Relaxed structures from a DFT study of AlH2(N(CH3)3) adsorbed on Al-terminated γ-TiAl(110)

They can include metastable forms and reference structures, such as a clean host or a free molecule. Learned potentials proposed many of the starting structures, and made any amorphous part.

A slab (Al49C3H11NTi36), relaxed in rev-vdW-DF2 with the first 48 atoms held:
100
Lattice="12.1905 0 0 -4.0635 11.2331 0 0 0 27.5" pbc="T T F"
Al 0 1.404 6
Al 4.064 1.404 6
Al 8.127 1.404 6
Al 0 4.212 6
Al 4.064 4.212 6
Al 8.127 4.212 6
Al 0 7.021 6
Al 4.064 7.021 6
Al 8.127 7.021 6
Al 0 9.829 6
Al 4.064 9.829 6
Al 8.127 9.829 6
Ti 2.032 0 7.404
Ti 6.095 0 7.404
Ti 10.159 0 7.404
Ti 2.032 2.808 7.404
Ti 6.095 2.808 7.404
Ti 10.159 2.808 7.404
Ti -2.032 5.617 7.404
Ti 2.032 5.617 7.404
Ti 6.095 5.617 7.404
Ti -2.032 8.425 7.404
Ti 2.032 8.425 7.404
Ti 6.095 8.425 7.404
Al 0 1.404 8.808
Al 4.064 1.404 8.808
Al 8.127 1.404 8.808
Al 0 4.212 8.808
Al 4.064 4.212 8.808
Al 8.127 4.212 8.808
Al 0 7.021 8.808
Al 4.064 7.021 8.808
Al 8.127 7.021 8.808
Al 0 9.829 8.808
Al 4.064 9.829 8.808
Al 8.127 9.829 8.808
Ti 2.032 0 10.212
Ti 6.095 0 10.212
Ti 10.159 0 10.212
Ti 2.032 2.808 10.212
Ti 6.095 2.808 10.212
Ti 10.159 2.808 10.212
Ti -2.032 5.617 10.212
Ti 2.032 5.617 10.212
Ti 6.095 5.617 10.212
Ti -2.032 8.425 10.212
Ti 2.032 8.425 10.212
Ti 6.095 8.425 10.212
Al -0.002 1.405 11.629
Al 4.065 1.404 11.63
Al 8.128 1.417 11.633
Al 0 4.207 11.636
Al 4.062 4.205 11.636
Al 8.128 4.228 11.65
Al 0.006 7.02 11.633
Al 4.058 7.016 11.632
Al 8.127 7.013 11.645
Al 0.003 9.832 11.635
Al 4.065 9.83 11.63
Al 8.123 9.825 11.634
Ti 6.122 0.012 13.042
Ti 10.139 0.009 13.042
Ti 2.029 5.588 13.036
Ti -2.036 8.427 13.049
Ti 2.039 8.424 13.032
Ti 6.092 8.419 13.043
Ti -2.039 11.225 13.029
Ti 2.031 2.795 13.069
Ti 6.101 2.83 13.064
Ti 10.154 2.832 13.064
Ti -1.979 5.619 13.087
Ti 6.045 5.616 13.085
Al -0.033 1.408 14.318
Al 4.093 1.404 14.317
Al 0.016 9.845 14.345
Al 8.13 1.423 14.365
Al 8.129 4.236 14.373
Al 0.024 7.043 14.363
Al 4.043 7.036 14.361
Al 8.124 7.016 14.359
Al 4.062 9.832 14.353
Al 8.112 9.833 14.351
Al -0.081 4.238 14.529
Al 4.145 4.236 14.527
Al 2.033 3.22 15.68
H 0.621 4.145 16.209
H 3.438 4.159 16.205
H 0.926 0.593 17
H 3.307 0.68 17.027
H -0.049 1.99 17.558
H 4.164 2.151 17.59
N 2.049 2.299 17.57
C 0.87 1.412 17.731
C 3.29 1.505 17.754
H 1.082 3.954 18.472
H 2.867 4.027 18.482
C 2 3.366 18.602
H 0.852 0.99 18.751
H 3.324 1.091 18.776
H 2.014 2.912 19.607

A slab (Al49C3H11NTi36), relaxed in rev-vdW-DF2 with the first 48 atoms held:
100
Lattice="12.1905 0 0 -4.0635 11.2331 0 0 0 27.5" pbc="T T F"
Al 0 1.404 6
Al 4.064 1.404 6
Al 8.127 1.404 6
Al 0 4.212 6
Al 4.064 4.212 6
Al 8.127 4.212 6
Al 0 7.021 6
Al 4.064 7.021 6
Al 8.127 7.021 6
Al 0 9.829 6
Al 4.064 9.829 6
Al 8.127 9.829 6
Ti 2.032 0 7.404
Ti 6.095 0 7.404
Ti 10.159 0 7.404
Ti 2.032 2.808 7.404
Ti 6.095 2.808 7.404
Ti 10.159 2.808 7.404
Ti -2.032 5.617 7.404
Ti 2.032 5.617 7.404
Ti 6.095 5.617 7.404
Ti -2.032 8.425 7.404
Ti 2.032 8.425 7.404
Ti 6.095 8.425 7.404
Al 0 1.404 8.808
Al 4.064 1.404 8.808
Al 8.127 1.404 8.808
Al 0 4.212 8.808
Al 4.064 4.212 8.808
Al 8.127 4.212 8.808
Al 0 7.021 8.808
Al 4.064 7.021 8.808
Al 8.127 7.021 8.808
Al 0 9.829 8.808
Al 4.064 9.829 8.808
Al 8.127 9.829 8.808
Ti 2.032 0 10.212
Ti 6.095 0 10.212
Ti 10.159 0 10.212
Ti 2.032 2.808 10.212
Ti 6.095 2.808 10.212
Ti 10.159 2.808 10.212
Ti -2.032 5.617 10.212
Ti 2.032 5.617 10.212
Ti 6.095 5.617 10.212
Ti -2.032 8.425 10.212
Ti 2.032 8.425 10.212
Ti 6.095 8.425 10.212
Al 0.006 1.408 11.632
Al 4.058 1.405 11.633
Al 8.127 1.411 11.645
Al 0.002 4.219 11.636
Al 4.064 4.217 11.636
Al 8.126 4.196 11.649
Al -0.001 7.02 11.63
Al 4.065 7.019 11.629
Al 8.126 7.008 11.633
Al -0.003 9.826 11.635
Al 4.068 9.832 11.634
Al 8.125 9.828 11.63
Ti 2.024 0.001 13.032
Ti 10.162 0.005 13.043
Ti 2.035 2.837 13.036
Ti -2.059 8.412 13.042
Ti 2.039 8.433 13.029
Ti 6.115 8.416 13.042
Ti 2.036 11.231 13.049
Ti 6.043 2.805 13.087
Ti 10.209 2.808 13.085
Ti 2.033 5.629 13.069
Ti 6.1 5.593 13.065
Ti 10.153 5.595 13.064
Al -0.03 7.02 14.317
Al 4.096 7.016 14.319
Al -0.016 9.813 14.345
Al 0.021 1.389 14.361
Al 4.04 1.381 14.363
Al 8.13 1.409 14.359
Al 8.126 4.188 14.374
Al 8.125 7.002 14.365
Al 4.078 9.824 14.351
Al 8.128 9.826 14.353
Al -0.082 4.189 14.527
Al 4.145 4.185 14.529
Al 2.031 5.202 15.68
H 0.623 4.268 16.204
H 3.441 4.273 16.208
H 0.818 7.774 17.018
H 3.201 7.794 17.015
N 2.024 6.12 17.571
H -0.086 6.33 17.576
H 4.13 6.367 17.574
C 0.806 6.95 17.746
C 3.228 6.971 17.744
H 1.147 4.417 18.475
H 2.933 4.434 18.475
C 2.034 5.05 18.602
H 0.777 7.365 18.768
H 3.251 7.388 18.765
H 2.03 5.503 19.607

A slab (Al49C3H11NTi36), relaxed in rev-vdW-DF2 with the first 48 atoms held:
100
Lattice="12.1905 0 0 -4.0635 11.2331 0 0 0 27.5" pbc="T T F"
Al 0 1.404 6
Al 4.064 1.404 6
Al 8.127 1.404 6
Al 0 4.212 6
Al 4.064 4.212 6
Al 8.127 4.212 6
Al 0 7.021 6
Al 4.064 7.021 6
Al 8.127 7.021 6
Al 0 9.829 6
Al 4.064 9.829 6
Al 8.127 9.829 6
Ti 2.032 0 7.404
Ti 6.095 0 7.404
Ti 10.159 0 7.404
Ti 2.032 2.808 7.404
Ti 6.095 2.808 7.404
Ti 10.159 2.808 7.404
Ti -2.032 5.617 7.404
Ti 2.032 5.617 7.404
Ti 6.095 5.617 7.404
Ti -2.032 8.425 7.404
Ti 2.032 8.425 7.404
Ti 6.095 8.425 7.404
Al 0 1.404 8.808
Al 4.064 1.404 8.808
Al 8.127 1.404 8.808
Al 0 4.212 8.808
Al 4.064 4.212 8.808
Al 8.127 4.212 8.808
Al 0 7.021 8.808
Al 4.064 7.021 8.808
Al 8.127 7.021 8.808
Al 0 9.829 8.808
Al 4.064 9.829 8.808
Al 8.127 9.829 8.808
Ti 2.032 0 10.212
Ti 6.095 0 10.212
Ti 10.159 0 10.212
Ti 2.032 2.808 10.212
Ti 6.095 2.808 10.212
Ti 10.159 2.808 10.212
Ti -2.032 5.617 10.212
Ti 2.032 5.617 10.212
Ti 6.095 5.617 10.212
Ti -2.032 8.425 10.212
Ti 2.032 8.425 10.212
Ti 6.095 8.425 10.212
Al 0.001 1.42 11.65
Al 4.063 1.399 11.636
Al 8.125 1.397 11.636
Al 0 4.205 11.645
Al 4.069 4.212 11.633
Al 8.121 4.208 11.632
Al -0.004 7.017 11.634
Al 4.067 7.024 11.635
Al 8.129 7.022 11.63
Al -0.002 9.83 11.629
Al 4.065 9.829 11.63
Al 8.128 9.842 11.633
Ti 6.092 2.78 13.036
Ti 2.028 5.619 13.049
Ti 6.103 5.616 13.032
Ti 10.156 5.611 13.043
Ti -2.051 8.434 13.042
Ti 2.025 8.417 13.029
Ti 6.122 8.437 13.042
Ti 2.027 0.024 13.065
Ti 10.165 0.022 13.064
Ti 2.085 2.812 13.087
Ti 10.109 2.808 13.085
Ti 2.031 11.221 13.069
Al 4.08 7.037 14.345
Al -0.032 9.833 14.318
Al 4.093 9.829 14.317
Al 0.002 1.428 14.373
Al -0.003 4.208 14.359
Al 4.088 4.236 14.363
Al 8.107 4.228 14.36
Al -0.014 7.025 14.351
Al 8.126 7.024 14.353
Al 8.13 9.848 14.365
Al 3.982 1.43 14.529
Al 8.21 1.428 14.527
Al 6.097 0.414 15.68
H 4.685 1.339 16.209
H 7.503 1.352 16.204
H 0.911 9.031 17.007
H 3.292 9.099 17.025
H -0.051 10.436 17.565
H 4.163 10.562 17.584
N 2.049 10.727 17.57
C 0.863 9.851 17.737
C 3.284 9.924 17.751
H 5.163 1.159 18.474
H 6.949 1.216 18.478
C 6.076 0.564 18.602
H 0.845 9.431 18.758
H 3.318 9.51 18.773
H 6.088 0.11 19.607

A slab (Al49C3H11NTi36), relaxed in rev-vdW-DF2 with the first 48 atoms held:
100
Lattice="12.1905 0 0 -4.0635 11.2331 0 0 0 27.5" pbc="T T F"
Al 0 1.404 6
Al 4.064 1.404 6
Al 8.127 1.404 6
Al 0 4.212 6
Al 4.064 4.212 6
Al 8.127 4.212 6
Al 0 7.021 6
Al 4.064 7.021 6
Al 8.127 7.021 6
Al 0 9.829 6
Al 4.064 9.829 6
Al 8.127 9.829 6
Ti 2.032 0 7.404
Ti 6.095 0 7.404
Ti 10.159 0 7.404
Ti 2.032 2.808 7.404
Ti 6.095 2.808 7.404
Ti 10.159 2.808 7.404
Ti -2.032 5.617 7.404
Ti 2.032 5.617 7.404
Ti 6.095 5.617 7.404
Ti -2.032 8.425 7.404
Ti 2.032 8.425 7.404
Ti 6.095 8.425 7.404
Al 0 1.404 8.808
Al 4.064 1.404 8.808
Al 8.127 1.404 8.808
Al 0 4.212 8.808
Al 4.064 4.212 8.808
Al 8.127 4.212 8.808
Al 0 7.021 8.808
Al 4.064 7.021 8.808
Al 8.127 7.021 8.808
Al 0 9.829 8.808
Al 4.064 9.829 8.808
Al 8.127 9.829 8.808
Ti 2.032 0 10.212
Ti 6.095 0 10.212
Ti 10.159 0 10.212
Ti 2.032 2.808 10.212
Ti 6.095 2.808 10.212
Ti 10.159 2.808 10.212
Ti -2.032 5.617 10.212
Ti 2.032 5.617 10.212
Ti 6.095 5.617 10.212
Ti -2.032 8.425 10.212
Ti 2.032 8.425 10.212
Ti 6.095 8.425 10.212
Al 0.003 1.409 11.635
Al 4.066 1.403 11.637
Al 8.121 1.401 11.638
Al 0.002 4.208 11.636
Al 4.066 4.213 11.636
Al 8.121 4.216 11.638
Al -0.001 7.015 11.634
Al 4.065 7.024 11.632
Al 8.126 7.019 11.637
Al -0.001 9.826 11.633
Al 4.064 9.833 11.636
Al 8.127 9.832 11.635
Ti 2.032 0.003 13.034
Ti 2.033 5.614 13.032
Ti -2.039 8.425 13.044
Ti 2.033 8.42 13.035
Ti 6.099 8.43 13.043
Ti 6.082 -0.001 13.063
Ti 10.157 0.008 13.059
Ti 2.068 2.808 13.068
Ti 6.096 2.808 13.059
Ti 10.127 2.809 13.057
Ti 6.082 5.619 13.063
Ti 10.157 5.609 13.06
Al -0.011 1.409 14.343
Al -0.012 4.211 14.343
Al 8.108 1.401 14.373
Al 8.108 4.215 14.373
Al 0.002 7.013 14.36
Al 4.06 7.039 14.352
Al 8.122 7.021 14.359
Al -0.004 9.812 14.352
Al 4.059 9.83 14.357
Al 8.129 9.835 14.363
Al 4.155 1.352 14.487
Al 4.157 4.263 14.486
Al 2.365 2.811 15.693
H 3.576 1.588 16.17
H 3.587 4.029 16.17
H -0.164 1.762 17.196
H -0.006 4.151 17.2
H 1.244 0.753 17.647
N 1.609 2.843 17.64
H 1.525 4.962 17.65
C 0.705 1.686 17.865
C 0.867 4.11 17.868
H 3.293 1.833 18.44
H 3.419 3.612 18.429
C 2.741 2.767 18.602
H 0.358 1.678 18.912
H 0.525 4.161 18.916
H 2.351 2.801 19.633

A slab (Al49C3H11NTi36), relaxed in rev-vdW-DF2 with the first 48 atoms held:
100
Lattice="12.1905 0 0 -4.0635 11.2331 0 0 0 27.5" pbc="T T F"
Al 0 1.404 6
Al 4.064 1.404 6
Al 8.127 1.404 6
Al 0 4.212 6
Al 4.064 4.212 6
Al 8.127 4.212 6
Al 0 7.021 6
Al 4.064 7.021 6
Al 8.127 7.021 6
Al 0 9.829 6
Al 4.064 9.829 6
Al 8.127 9.829 6
Ti 2.032 0 7.404
Ti 6.095 0 7.404
Ti 10.159 0 7.404
Ti 2.032 2.808 7.404
Ti 6.095 2.808 7.404
Ti 10.159 2.808 7.404
Ti -2.032 5.617 7.404
Ti 2.032 5.617 7.404
Ti 6.095 5.617 7.404
Ti -2.032 8.425 7.404
Ti 2.032 8.425 7.404
Ti 6.095 8.425 7.404
Al 0 1.404 8.808
Al 4.064 1.404 8.808
Al 8.127 1.404 8.808
Al 0 4.212 8.808
Al 4.064 4.212 8.808
Al 8.127 4.212 8.808
Al 0 7.021 8.808
Al 4.064 7.021 8.808
Al 8.127 7.021 8.808
Al 0 9.829 8.808
Al 4.064 9.829 8.808
Al 8.127 9.829 8.808
Ti 2.032 0 10.212
Ti 6.095 0 10.212
Ti 10.159 0 10.212
Ti 2.032 2.808 10.212
Ti 6.095 2.808 10.212
Ti 10.159 2.808 10.212
Ti -2.032 5.617 10.212
Ti 2.032 5.617 10.212
Ti 6.095 5.617 10.212
Ti -2.032 8.425 10.212
Ti 2.032 8.425 10.212
Ti 6.095 8.425 10.212
Al -0.002 1.421 11.645
Al 4.056 1.375 11.607
Al 8.131 1.412 11.639
Al 4.073 4.211 11.601
Al 4.077 7.041 11.61
Al 8.128 7.015 11.638
Al -0.006 9.804 11.631
Al 4.067 9.844 11.63
Al 8.13 9.834 11.638
Al -0.007 4.221 11.654
Al 8.115 4.215 11.651
Al -0.005 6.994 11.654
Ti 2.12 2.8 13.023
Ti 6.022 2.757 12.997
Ti 2.149 5.63 13.022
Ti 6.062 5.636 13.019
Ti -2.036 8.394 13.035
Ti 2.062 8.418 13.036
Ti 6.079 8.465 13.041
Ti -2.018 11.219 13.045
Ti 2.002 11.21 13.031
Ti 10.169 0.033 13.051
Ti 10.121 2.841 13.121
Ti 10.093 5.599 13.251
Al 0.043 1.433 14.349
Al 8.081 1.401 14.339
Al 0.212 4.218 14.313
Al 0.083 7.014 14.338
Al 8.027 7.045 14.345
Al 4.065 1.366 14.361
Al 4.104 4.204 14.36
Al 4.091 7.049 14.357
Al -0.005 9.786 14.36
Al 8.137 9.84 14.363
Al 4.058 9.861 14.359
Al 7.723 4.145 14.505
H 9.61 5.907 15.033
Al 10.037 4.102 15.497
H 8.327 4.249 16.132
H 0.152 3.039 17.333
H 0.336 4.813 17.267
N 10.53 4.132 17.513
H -1.598 6.25 17.559
H 10.154 2.059 17.743
C -0.201 3.989 17.756
H 8.99 5.534 17.905
H 8.737 3.118 18.014
C 10.07 5.431 18.072
C 9.816 3.01 18.18
H -0.003 4.01 18.842
H -1.903 5.472 19.153
H 10.032 3.019 19.261
